Relaxed surfaces of Ba4CaGe2 (C2/c)

Miller indices refer to the conventional cell with roughly a = 18.2 Å, b = 7.5 Å, c = 8.1 Å, beta = 97.0°. A slab's termination, or an adsorbate's site, needn't be the most stable one. Unless it was free, the lattice is the bulk crystal's, which may come from another functional.

A (100) slab (8 Ba, 2 Ca and 4 Ge atoms), relaxed in RPBE:
14
Lattice="7.7234 0 0 0 8.258 0 0 0 23.8297" pbc="T T F"
Ba 3.513 4.127 7.947
Ba 4.21 8.256 7.947
Ge 2.337 1.898 10.095
Ba 6.833 2.924 10.116
Ge 5.387 6.027 10.095
Ba 0.891 7.053 10.116
Ca 4.207 0.072 11.915
Ca 3.517 4.201 11.915
Ba 0.891 1.348 13.714
Ge 5.387 2.374 13.735
Ba 6.833 5.477 13.714
Ge 2.337 6.503 13.735
Ba 4.21 0.146 15.883
Ba 3.513 4.275 15.883

A (100) slab with H added as an adsorbate (8 Ba, 2 Ca, 4 Ge and 1 H atoms, net moment 1 μB), relaxed in RPBE with the first 8 atoms held:
15
Lattice="7.7234 0 0 0 8.258 0 0 0 23.8297" pbc="T T F"
Ba 3.513 4.127 6.697
Ba 4.21 8.256 6.697
Ge 2.337 1.898 8.845
Ge 5.387 6.027 8.845
Ba 6.833 2.924 8.866
Ba 0.891 7.053 8.866
Ca 4.207 0.072 10.665
Ca 3.517 4.201 10.665
Ba 6.814 5.49 12.446
Ge 5.408 2.39 12.456
Ge 2.331 6.489 12.469
Ba 0.925 1.374 12.577
Ba 4.181 0.198 14.617
Ba 3.409 4.235 14.616
H 2.256 1.92 14.833

A (100) slab with N added as an adsorbate (8 Ba, 2 Ca, 4 Ge and 1 N atoms, net moment 1.1 μB), relaxed in RPBE with the first 8 atoms held:
15
Lattice="7.7234 0 0 0 8.258 0 0 0 23.8297" pbc="T T F"
Ba 3.513 4.127 6.697
Ba 4.21 8.256 6.697
Ge 2.337 1.898 8.845
Ge 5.387 6.027 8.845
Ba 6.833 2.924 8.866
Ba 0.891 7.053 8.866
Ca 4.207 0.072 10.665
Ca 3.517 4.201 10.665
Ba 1.096 1.759 12.376
Ge 5.443 2.31 12.43
N 1.847 4.597 12.418
Ba 7.069 5.438 12.437
Ge 2.376 6.591 12.425
Ba 3.316 4.32 14.435
Ba 4.523 0.166 14.649

A (100) slab with N added as an adsorbate (8 Ba, 2 Ca, 4 Ge and 1 N atoms, net moment 0.7 μB), relaxed in RPBE with the first 8 atoms held:
15
Lattice="7.7234 0 0 0 8.258 0 0 0 23.8297" pbc="T T F"
Ba 3.513 4.127 6.697
Ba 4.21 8.256 6.697
Ge 2.337 1.898 8.845
Ge 5.387 6.027 8.845
Ba 6.833 2.924 8.866
Ba 0.891 7.053 8.866
Ca 4.207 0.072 10.665
Ca 3.517 4.201 10.665
Ge 5.527 2.457 12.262
Ge 2.239 6.449 12.303
Ba 6.753 5.535 12.377
Ba 0.92 1.402 12.781
N 2.466 2.009 14.638
Ba 4.073 0.34 14.687
Ba 3.298 4.166 14.748

A (100) slab (8 Ba, 2 Ca and 4 Ge atoms), relaxed in RPBE with the first 8 atoms held:
14
Lattice="7.7234 0 0 0 8.258 0 0 0 23.8297" pbc="T T F"
Ba 3.513 4.127 6.697
Ba 4.21 8.256 6.697
Ge 2.337 1.898 8.845
Ge 5.387 6.027 8.845
Ba 6.833 2.924 8.866
Ba 0.891 7.053 8.866
Ca 4.207 0.072 10.665
Ca 3.517 4.201 10.665
Ba 0.878 1.319 12.463
Ge 5.362 2.368 12.488
Ba 6.846 5.444 12.466
Ge 2.363 6.499 12.492
Ba 4.291 0.131 14.62
Ba 3.442 4.264 14.623
